Relaxed surfaces of KZr2Te6 (Immm)

Miller indices refer to the conventional cell with roughly a = 6.0 Å, b = 4.0 Å, c = 23.3 Å. A slab's termination, or an adsorbate's site, needn't be the most stable one. Unless it was free, the lattice is the bulk crystal's, which may come from another functional.

A (103) slab (3 K, 18 Te and 6 Zr atoms), relaxed in r2SCAN+rVV10:
27
Lattice="4.0396 0 0 2.0198 14.6793 0 0 0 29.0322" pbc="T T F"
Te 4.04 8.084 7.83
Te 2.02 5.152 8.443
Te 2.02 1.466 8.905
Zr 4.04 3.468 9.786
Te 4.04 10.013 9.89
Zr 2.02 7.792 9.978
K 2.02 13.51 10.152
Te 4.04 6.102 11.387
Te 2.02 2.851 11.851
Te 4.04 11.76 12.484
Te 2.02 8.654 13.053
Te 2.02 4.651 14.204
Zr 4.04 6.888 14.379
K 4.04 1.824 14.516
Zr 2.02 11.439 14.654
Te 4.04 13.676 14.828
Te 4.04 9.673 15.979
Te 2.02 6.567 16.549
Te 2.02 0.797 17.181
Te 2.02 12.225 17.645
K 4.04 4.817 18.881
Te 2.02 8.315 19.142
Zr 4.04 10.535 19.054
Zr 4.04 0.18 19.246
Te 2.02 2.182 20.127
Te 4.04 13.175 20.589
Te 2.02 10.243 21.202

A (001) slab (2 K, 12 Te and 4 Zr atoms), relaxed in r2SCAN+rVV10:
18
Lattice="7.2123 0 0 2.6871 6.693 0 0 0 27.1858" pbc="T T F"
K 2.475 1.673 8.108
Te 4.893 0.823 10.266
Te 7.268 2.523 10.266
Te 2.587 4.233 10.267
Te 5.049 5.806 10.267
Zr 0.013 0.009 11.923
Zr 4.936 3.338 11.923
Te 2.475 1.673 13.107
Te 7.425 5.02 13.114
Te 6.081 1.673 14.071
Te 3.818 5.02 14.079
Zr 1.357 3.355 15.263
Zr 6.28 6.684 15.263
Te 1.244 0.887 16.919
Te 3.706 2.46 16.919
Te 6.237 4.17 16.92
Te 8.612 5.87 16.92
K 3.818 5.02 19.077

A (013) slab (6 K, 36 Te and 12 Zr atoms), relaxed in r2SCAN+rVV10 with the first 22 atoms held:
54
Lattice="11.9496 0 0 -2.9874 13.1102 0 0 0 26.3067" pbc="T T F"
Te -1.529 11.84 11.362
Te 1.529 11.84 11.362
Te 4.446 11.84 11.362
Te 7.504 11.84 11.362
Te 0 8.386 11.839
Te 5.975 8.386 11.839
Zr 2.987 9.432 12.385
Zr 8.962 9.432 12.385
Zr 0 5.545 12.637
Zr 5.975 5.545 12.637
Te 2.987 6.591 13.182
Te 8.962 6.591 13.182
Te 1.458 3.137 13.659
Te 4.516 3.137 13.659
Te 7.433 3.137 13.659
Te 10.491 3.137 13.659
K 2.987 0 14.302
K 8.962 0 14.302
Te -1.529 9.973 14.944
Te 1.529 9.973 14.944
Te 4.446 9.973 14.944
Te 7.504 9.973 14.944
Te -0.001 0.2 7.366
Te 5.973 0.2 7.366
Te 0.001 10.14 8.187
Te 5.976 10.14 8.187
K 2.986 1.205 8.851
K 8.961 1.205 8.851
Zr 2.988 11.162 8.938
Zr 8.963 11.162 8.938
Zr 0.002 7.469 9.297
Zr 5.977 7.469 9.297
Te 2.988 8.296 9.404
Te 8.963 8.296 9.404
Te 1.437 4.997 10.023
Te 4.539 4.994 10.03
Te 7.411 4.997 10.023
Te 10.514 4.994 10.03
Te -0.02 6.515 15.562
Te 5.955 6.515 15.562
Zr 2.971 7.522 16.009
Zr 8.946 7.522 16.009
Zr -0.029 3.597 16.128
Zr 5.945 3.597 16.128
Te 2.927 4.683 16.732
Te 8.902 4.683 16.732
Te 1.316 1.121 17.068
Te 7.291 1.121 17.068
Te 4.618 1.614 17.738
Te 10.593 1.614 17.738
K -0.042 10.17 18.288
K 5.933 10.17 18.288
Te 2.954 8.418 18.549
Te 8.928 8.418 18.549

A (116) slab (5 K, 30 Te and 10 Zr atoms), relaxed in r2SCAN+rVV10 with the first 15 atoms held:
45
Lattice="7.2123 0 0 3.1816 15.3607 0 0 0 27.9334" pbc="T T F"
Zr 4.95 0.952 11.757
Te 5.946 7.478 11.84
Te 6.081 3.673 11.896
Te 8.208 13.427 12.555
K 8.344 9.893 12.846
Te 8.479 6.359 13.136
Te 0.212 0.751 13.795
Zr 1.344 3.473 13.934
Te 3.529 12.307 13.851
Zr 5.869 14.126 14.29
Te 3.818 1.486 14.429
Te 3.683 5.291 14.373
Te 5.946 11.239 15.088
K 6.081 7.705 15.378
Te 6.216 4.172 15.669
Te 5.628 10.12 7.633
Te 4.901 5.101 8.56
K 7.923 13.211 8.677
Te 4.837 1.463 8.758
Te 8.184 9.678 8.917
Zr 6.07 7.661 9.053
Te 1.193 5.742 9.214
Zr 7.093 3.203 9.451
Te 7.25 0.277 9.86
Te 3.457 8.368 10.297
K 5.27 11.178 11.014
Te 2.485 2.93 11.188
Zr 3.583 5.636 11.336
Te 5.714 14.594 11.28
Te 8.46 13.927 16.086
Te 8.599 10.064 16.198
Zr 6.323 1.347 16.454
Zr 3.645 11.965 16.833
Te 1.464 3.09 16.896
Te 4.747 14.684 16.999
Te 3.649 9.124 17.82
Te 4.025 1.922 18.337
Zr 7.404 14.349 18.556
K 2.48 5.932 18.875
Te 5.98 11.861 18.928
Zr 8.298 10.126 19.02
Te 6.55 7.731 19.141
Te 6.377 0.767 19.39
Te 9.616 12.556 19.581
Te 8.287 8.355 21.221

A (112) slab (8 K, 48 Te and 16 Zr atoms), relaxed in r2SCAN+rVV10:
72
Lattice="12.1723 0 0 1.5921 14.3364 0 0 0 28.4237" pbc="T T F"
K 2.822 11.449 7.35
Te 8.664 0.339 7.432
Te 9.327 7.357 7.418
Te 2.591 8.181 8.496
Zr 7.37 2.346 8.783
Zr 8.094 9.425 8.81
Te 5.023 3.92 9.125
Te 5.858 11.136 9.111
Te 1.703 0.041 9.211
Te 9.77 12.057 9.183
Te 8.975 4.944 9.253
Te 5.611 0.352 9.698
Te 6.314 7.493 9.711
K 11.821 7.247 9.991
K 10.657 0.013 10.374
Zr 4.053 9.131 10.554
Zr 3.343 1.838 10.666
Te 1.838 4.374 10.823
Te 2.478 11.81 10.871
Te 9.487 9.901 11.159
Te 8.602 2.723 11.256
Zr 6.784 5.086 11.433
Zr 7.634 12.283 11.405
Te 0.912 2.342 12.428
Te 4.395 6.496 12.428
Te 1.743 9.429 12.375
Te 5.269 13.666 12.471
Te 8.463 7.151 12.688
Te 5.84 10.071 12.818
Te 9.354 14.313 12.776
Te 5.048 2.829 12.859
Zr 3.429 11.469 13.695
Zr 2.674 4.271 13.778
Te 1.051 6.738 14.088
K 10.919 9.404 14.158
Te 1.864 13.977 14.159
K 10.074 2.351 14.266
Te 7.77 5.017 14.335
Te 8.549 12.114 14.265
Zr 6.147 7.483 14.645
Zr 5.392 0.286 14.729
Te 2.981 1.684 15.605
Te 3.772 8.926 15.565
Te 13.231 11.778 15.647
Te 12.53 4.604 15.736
Te 7.077 2.325 16.049
Te 4.425 5.258 15.995
Te 7.909 9.413 15.996
Te 5.144 12.425 15.952
Zr 2.037 6.669 16.991
Zr 2.779 13.808 17.019
Te 12.391 9.032 17.168
Te 11.506 1.854 17.264
Te 6.983 7.381 17.6
Te 7.935 14.281 17.552
Zr 5.478 9.917 17.758
Zr 4.767 2.624 17.87
K 10.336 11.741 18.05
K 9.172 4.508 18.433
Te 2.506 4.261 18.713
Te 3.21 11.403 18.725
Te 12.018 6.81 19.171
Te 7.118 11.713 19.213
Te 12.815 14.034 19.241
Te 2.962 0.619 19.313
Te 3.798 7.835 19.299
Zr 0.727 2.33 19.614
Zr 1.45 9.408 19.64
Te 6.23 3.574 19.927
Te 11.666 4.397 21.006
Te 12.329 11.416 20.991
K 5.999 0.306 21.074

A (014) slab (7 K, 42 Te and 14 Zr atoms), relaxed in r2SCAN+rVV10 with the first 23 atoms held:
63
Lattice="5.9748 0 0 0 28.3149 0 0 0 27.1703" pbc="T T F"
Te 0 8.63 11.615
Te 1.529 12.117 11.579
Te 4.446 12.117 11.579
Zr 0 5.711 12.046
Zr 2.987 9.599 12.288
Te 2.987 6.68 12.72
Te 1.458 3.193 12.756
Te 4.516 3.193 12.756
K 2.987 0 12.997
Te 1.458 25.122 13.237
Te 4.516 25.122 13.237
Te 2.987 21.635 13.274
Zr 2.987 18.716 13.705
Zr 0 22.604 13.947
Te 1.529 16.198 14.414
Te 4.446 16.198 14.414
Te 0 19.685 14.378
K 0 13.005 14.655
Te 0 6.325 14.932
Te 1.529 9.812 14.896
Te 4.446 9.812 14.896
Zr 0 3.406 15.364
Zr 2.987 7.293 15.605
Te 1.88 14.026 7.632
Te 2.944 20.637 7.719
K 5.925 18.914 7.88
Te 5.932 10.748 8.126
Te 4.592 14.332 8.383
Zr 5.96 8.031 8.985
Zr 3.07 11.874 9.033
Te 2.978 8.944 9.239
Te 1.465 5.527 9.397
Te 4.499 5.529 9.399
K 3.087 2.214 9.471
Te 4.556 27.232 9.489
Te 2.924 23.985 10.031
Te 1.329 27.546 10.086
Zr 2.949 21.054 10.386
Zr 5.939 24.99 10.739
Te 5.944 22.031 10.907
K 2.775 15.363 11.098
Te 4.425 18.514 11.144
Te 1.475 18.536 11.158
Te 2.988 4.34 15.827
Te 1.472 0.871 16.023
Te 4.505 0.869 16.022
Te 1.446 22.756 16.597
Te 4.498 22.763 16.583
Te 2.963 19.31 16.818
Zr 2.968 16.364 16.935
Zr 5.945 20.246 17.017
Te 4.377 13.846 17.6
Te 5.915 17.484 17.812
K 0.11 10.79 18.148
K 2.986 26.242 18.064
Te 1.525 7.422 18.234
Te 4.454 7.429 18.232
Te 1.601 14.139 18.201
Te 0.003 4.095 18.362
Zr 0 1.181 18.504
Zr 2.993 4.889 18.504
Te 2.99 2.135 19.378
Te 0 27.129 19.712

A (014) slab (11 K, 66 Te and 22 Zr atoms), relaxed in r2SCAN+rVV10 with the first 23 atoms held:
99
Lattice="5.9748 0 0 0 28.3149 0 0 0 33.8048" pbc="T T F"
Te 0 6.325 14.932
Te 1.529 9.812 14.896
Te 4.446 9.812 14.896
Zr 0 3.406 15.364
Zr 2.987 7.293 15.605
Te 2.987 4.375 16.037
Te 1.458 0.888 16.073
Te 4.516 0.888 16.073
K 2.987 26.01 16.314
Te 2.987 19.329 16.591
Te 1.458 22.817 16.555
Te 4.516 22.817 16.555
Zr 2.987 16.411 17.022
Zr 0 20.298 17.264
Te 1.529 13.893 17.732
Te 4.446 13.893 17.732
Te 0 17.38 17.695
K 0 10.7 17.972
Te 0 4.019 18.249
Te 1.529 7.507 18.213
Te 4.446 7.507 18.213
Zr 0 1.101 18.681
Zr 2.987 4.988 18.923
Te 2.028 13.96 7.603
Te 2.924 20.869 7.769
K 5.907 19.197 7.903
Te 5.973 10.679 8.095
Te 4.712 14.28 8.418
Zr 3.202 11.803 9.013
Zr 0.011 8.031 9.157
Te 3.017 8.895 9.3
Te 1.491 5.522 9.416
Te 4.532 5.514 9.414
K 3.034 2.243 9.476
Te 4.521 27.254 9.522
Te 2.885 24.028 10.104
Te 1.289 27.566 10.139
Zr 2.919 21.091 10.467
Zr 5.903 25.015 10.784
Te 5.91 22.071 10.909
K 2.803 15.336 11.105
Te 1.455 18.548 11.118
Te 4.4 18.54 11.108
Te 1.568 12.046 11.465
Te 4.527 12.012 11.591
Te 0.02 8.6 11.829
Zr 0.025 5.616 12.066
Zr 3.003 9.564 12.308
Te 4.518 3.17 12.744
Te 3.001 6.645 12.716
Te 1.482 3.16 12.76
K 3.191 28.281 12.901
Te 1.38 25.108 13.313
Te 4.478 25.095 13.286
Te 2.955 21.641 13.386
Zr 2.96 18.744 13.692
Zr 5.95 22.572 13.955
Te 1.504 16.219 14.424
Te 4.433 16.209 14.407
Te 5.956 19.688 14.363
K 0.054 13.065 14.554
Te 1.459 26.883 19.343
Te 4.522 26.88 19.343
Te 2.99 2.067 19.353
K 2.98 23.629 19.649
Te 2.98 17.032 19.933
Te 1.458 20.506 19.886
Te 4.509 20.511 19.881
Zr 2.976 14.123 20.31
Zr 5.964 18.065 20.577
Te 5.958 15.075 20.794
Te 1.487 11.626 21.042
Te 4.43 11.631 21.016
K 0.202 8.424 21.387
Te 1.524 5.194 21.55
Te 4.465 5.209 21.54
Te 0.007 1.706 21.571
Zr 0.004 27.089 21.933
Zr 3.005 2.738 22.225
Te 2.995 28.058 22.422
Te 1.474 24.566 22.622
Te 4.506 24.565 22.619
Te 1.433 18.119 23.228
Te 4.485 18.124 23.218
Te 2.947 14.698 23.357
Zr 2.949 11.76 23.543
Zr 5.932 15.6 23.472
Te 4.347 9.244 24.193
Te 5.9 12.885 24.415
K 2.988 21.646 24.668
K 0.038 6.133 24.783
Te 1.574 9.53 24.802
Te 1.542 2.8 24.873
Te 4.465 2.801 24.873
Te 0.012 27.782 24.95
Zr 3.003 0.258 25.102
Zr 5.971 24.875 25.102
Te 2.996 25.82 25.98
Te 0.002 22.506 26.308

A (015) slab (4 K, 24 Te and 8 Zr atoms), relaxed in r2SCAN+rVV10:
36
Lattice="5.9748 0 0 -2.9874 15.3997 0 0 0 25.5972" pbc="T T F"
Te 0 11.33 7.808
K 2.987 2.66 7.97
Te -1.588 14.783 8.027
Te 1.588 14.783 8.027
Te 1.472 6.026 8.301
Te 4.502 6.026 8.301
Zr 0 8.543 8.433
Te 2.987 9.41 8.677
Zr 2.987 12.337 8.807
Zr 0 5.764 10.926
K 0 15.372 11.109
Te 1.464 3.208 11.216
Te 4.511 3.208 11.216
Te 0 8.747 11.157
Te -1.516 12.195 11.325
Te 1.516 12.195 11.325
Te 2.987 6.698 11.727
Zr 2.987 9.638 11.77
Zr 0 3.113 13.827
Te 0 6.052 13.87
Te 1.471 0.556 14.272
Te 4.504 0.556 14.272
Te 2.987 4.004 14.44
Te -1.523 9.543 14.382
Te 1.523 9.543 14.382
K 0 12.778 14.488
Zr 2.987 6.987 14.671
Zr 0 0.413 16.79
Te 0 3.34 16.92
Zr 2.987 4.208 17.164
Te 1.515 6.725 17.296
Te 4.46 6.725 17.296
K 0 10.091 17.627
Te -1.588 13.367 17.57
Te 1.588 13.367 17.57
Te 2.987 1.42 17.789

A (110) slab (8 K, 48 Te and 16 Zr atoms), relaxed in r2SCAN+rVV10 with the first 22 atoms held:
72
Lattice="12.1723 0 0 4.2734 13.777 0 0 0 28.946" pbc="T T F"
Zr 5.302 3.093 12.8
Zr 9.551 5.551 12.8
Zr 7.439 9.982 12.8
Zr 11.688 12.439 12.8
Te 9.696 0.404 13.656
Te 4.407 5.82 13.656
Te 11.833 7.293 13.656
Te 6.543 12.709 13.656
Te 5.696 0.38 14.473
K 0.607 1.958 14.473
Te 7.691 3.537 14.473
Te 7.833 7.268 14.473
K 2.744 8.847 14.473
Te 9.828 10.425 14.473
Te 3.691 3.513 15.29
Te 11.117 4.985 15.29
Te 5.828 10.401 15.29
Te 13.254 11.873 15.29
Zr 8.085 0.823 16.146
Zr 5.973 5.254 16.146
Zr 10.222 7.712 16.146
Zr 8.109 12.143 16.146
K 8.913 6.022 6.827
Te 8.074 13.696 7.341
Te 9.38 2.48 7.424
Te 11.327 8.547 7.543
Te 5.429 6.599 7.73
Te 10.679 12.902 7.974
Te 8.184 9.857 8.173
K 12.763 2.305 9.021
K 14.793 8.515 8.963
Zr 10.777 10.28 9.561
Zr 4.781 0.708 9.826
Zr 6.69 7.815 9.756
Zr 8.918 3.333 9.895
Te 6.122 10.63 10.007
Te 4.006 3.481 10.08
Te 10.939 5.291 10.16
Te 13.161 12.011 10.159
Te 7.082 5.126 11.124
Te 7.172 1.331 11.219
Te 9.19 8.187 11.211
Te 9.186 11.969 11.323
Te 12.64 9.734 11.81
Te 2.938 1.353 11.936
Te 5.039 8.264 12.047
Te 10.587 2.741 12.082
Te 10.485 2.541 16.899
Te 4.937 8.064 16.864
Te 12.585 9.452 17.01
Te 2.884 1.071 17.136
Te 10.611 12.613 17.623
Te 6.334 2.618 17.735
Te 8.352 9.474 17.727
Te 8.442 5.679 17.822
Te 4.585 5.514 18.786
Te 6.636 12.571 18.787
Te 9.401 0.175 18.939
Te 11.517 7.324 18.866
Zr 6.606 7.472 19.051
Zr 10.743 10.097 19.12
Zr 8.834 2.99 19.19
Zr 4.747 0.525 19.385
K 2.76 8.5 19.925
K 0.731 2.29 19.983
Te 7.34 0.948 20.773
Te 9.118 11.68 20.972
Te 10.094 4.206 21.216
Te 4.197 2.258 21.403
Te 6.144 8.325 21.522
Te 11.723 10.886 21.605
K 6.61 4.783 22.119

A (116) slab (10 K, 60 Te and 20 Zr atoms), relaxed in r2SCAN+rVV10 with the first 36 atoms held:
90
Lattice="14.4245 0 0 3.1816 15.3607 0 0 0 28.2241" pbc="T T F"
Zr 4.95 0.952 11.757
Zr 12.162 0.952 11.757
Te 5.946 7.478 11.84
Te 13.158 7.478 11.84
Te 6.081 3.673 11.896
Te 13.293 3.673 11.896
Te 8.208 13.427 12.555
Te 15.42 13.427 12.555
K 8.344 9.893 12.846
K 15.556 9.893 12.846
Te 8.479 6.359 13.136
Te 15.691 6.359 13.136
Te 0.212 0.751 13.795
Te 7.425 0.751 13.795
Zr 1.344 3.473 13.934
Zr 8.556 3.473 13.934
Te 3.529 12.307 13.851
Te 10.741 12.307 13.851
Zr 5.869 14.126 14.29
Zr 13.081 14.126 14.29
Te 3.818 1.486 14.429
Te 11.031 1.486 14.429
Te 3.683 5.291 14.373
Te 10.895 5.291 14.373
Te 5.946 11.239 15.088
Te 13.158 11.239 15.088
K 6.081 7.705 15.378
K 13.293 7.705 15.378
Te 6.216 4.172 15.669
Te 13.429 4.172 15.669
Te 8.344 13.925 16.328
Te 15.556 13.925 16.328
Te 8.479 10.12 16.384
Te 15.691 10.12 16.384
Zr 6.293 1.285 16.467
Zr 13.505 1.285 16.467
Te 13.048 9.666 7.221
Te 5.665 10.16 7.654
Te 12.074 5.018 8.557
Te 4.95 5.118 8.561
Te 8.298 9.569 8.741
Te 12.074 1.427 8.781
Te 4.842 1.45 8.771
K 7.8 13.073 8.794
Te 15.339 9.659 8.897
Zr 13.325 7.511 9.032
Zr 6.125 7.701 9.062
Te 1.248 5.692 9.18
Te 8.423 5.736 9.254
Zr 7.106 3.198 9.455
Zr 14.313 3.182 9.456
Te 14.436 0.269 9.843
Te 7.247 0.271 9.87
K 3.511 11.98 9.955
Te 3.52 8.389 10.33
Te 10.736 8.393 10.259
K 12.513 11.381 10.327
Te 2.491 2.914 11.201
Te 9.706 2.931 11.195
Zr 3.602 5.628 11.32
Zr 10.804 5.65 11.335
Te 5.735 14.549 11.315
Te 12.954 14.611 11.333
Te 1.477 3.049 16.909
Te 8.683 2.988 16.891
Zr 10.833 11.949 16.889
Zr 3.61 11.97 16.904
Te 4.721 14.684 17.023
Te 11.931 14.667 17.029
K 9.124 6.217 17.897
Te 3.693 9.209 17.894
Te 10.901 9.205 17.965
K 3.701 5.618 18.269
Te 4.02 1.968 18.381
Te 11.208 1.967 18.354
Zr 7.323 14.416 18.768
Zr 14.53 14.4 18.769
Te 5.964 11.906 19.044
Te 13.213 11.862 18.97
Zr 15.512 9.897 19.162
Zr 8.312 10.087 19.192
Te 6.297 7.939 19.327
Te 6.381 0.81 19.443
K 13.837 4.525 19.43
Te 13.613 0.787 19.453
Te 13.339 8.029 19.483
Te 16.687 12.48 19.663
Te 9.563 12.581 19.667
Te 1.548 7.438 20.57
Te 8.589 7.932 21.003

A (101) slab (6 K, 36 Te and 12 Zr atoms), relaxed in r2SCAN+rVV10 with the first 28 atoms held:
54
Lattice="8.0792 0 0 2.0198 12.0035 0 0 0 32.9204" pbc="T T F"
Te 4.04 7.39 12.241
Te 8.079 7.39 12.241
Te 4.04 11.447 12.704
Te 8.079 11.447 12.704
K 4.04 2.23 13.567
K 8.079 2.23 13.567
Te 2.02 5.017 14.429
Te 6.059 5.017 14.429
Te 2.02 9.074 14.893
Te 6.059 9.074 14.893
Zr 4.04 6.991 15.428
Zr 8.079 6.991 15.428
Te 2.02 0.205 15.666
Te 6.059 0.205 15.666
Te 2.02 5.743 17.254
Te 6.059 5.743 17.254
Zr 2.02 10.96 17.493
Zr 6.059 10.96 17.493
Te 4.04 8.877 18.028
Te 8.079 8.877 18.028
Te 2.02 0.931 18.491
Te 6.059 0.931 18.491
K 4.04 3.717 19.354
K 8.079 3.717 19.354
Te 2.02 6.504 20.216
Te 6.059 6.504 20.216
Te 2.02 10.561 20.68
Te 6.059 10.561 20.68
Te 2.023 4.129 8.301
Te 6.052 4.119 8.312
K 8.085 1.434 9.207
Te 2.025 7.738 9.196
Te 6.052 7.729 9.199
Zr 4.036 5.646 9.808
Zr 8.08 5.667 9.795
Te 4.056 10.664 9.902
Te 8.065 10.66 9.9
Te 2.011 4.244 11.465
Te 6.066 4.241 11.461
Zr 2.02 9.482 11.714
Zr 6.06 9.48 11.719
Zr 4.04 8.469 21.206
Zr 8.078 8.471 21.201
Te 2.029 1.704 21.456
Te 6.052 1.707 21.459
Te 2.004 7.288 23.019
Te 6.073 7.292 23.021
Zr 4.039 0.281 23.125
Zr 8.083 0.302 23.112
K 4.034 4.514 23.713
Te 4.035 10.213 23.724
Te 8.087 10.223 23.721
Te 2.016 1.819 24.62
Te 6.067 1.829 24.609

A (112) slab (4 K, 24 Te and 8 Zr atoms), relaxed in r2SCAN+rVV10:
36
Lattice="7.2123 0 0 -1.3435 12.0979 0 0 0 28.1552" pbc="T T F"
Te 5.878 9.478 7.335
Te 3.655 6.951 7.671
Te -0.001 3.729 8.937
Te 0.538 10.186 9.234
K 6.331 0.301 9.307
Zr 2.437 5.193 9.349
Zr 5.666 8.113 9.758
Te 2.39 2.598 10.609
Te 3.445 9.471 10.925
Te 4.798 5.578 10.969
Te 1.023 6.706 11.156
Zr 0.014 3.968 11.988
Te 4.851 2.116 12.192
K 1.176 11.599 12.389
Te 5.794 9.143 12.633
Zr 3.545 7.287 13.066
Te 0.206 1.679 13.869
Te 2.457 4.664 13.928
Te 6.099 5.582 14.227
Te 1.138 8.567 14.286
Zr 5.01 2.959 15.089
Te 2.762 1.103 15.522
K -1.176 10.745 15.766
Te 3.704 8.13 15.964
Zr 1.33 6.279 16.167
Te 0.321 3.541 16.999
Te 5.111 0.776 17.23
Te 3.758 4.668 17.186
Te 6.166 7.648 17.546
Zr 2.89 2.133 18.397
Zr 6.119 5.053 18.806
K 2.224 9.945 18.848
Te 0.805 0.06 18.922
Te 1.344 6.518 19.218
Te 4.901 3.296 20.485
Te 2.678 0.768 20.82
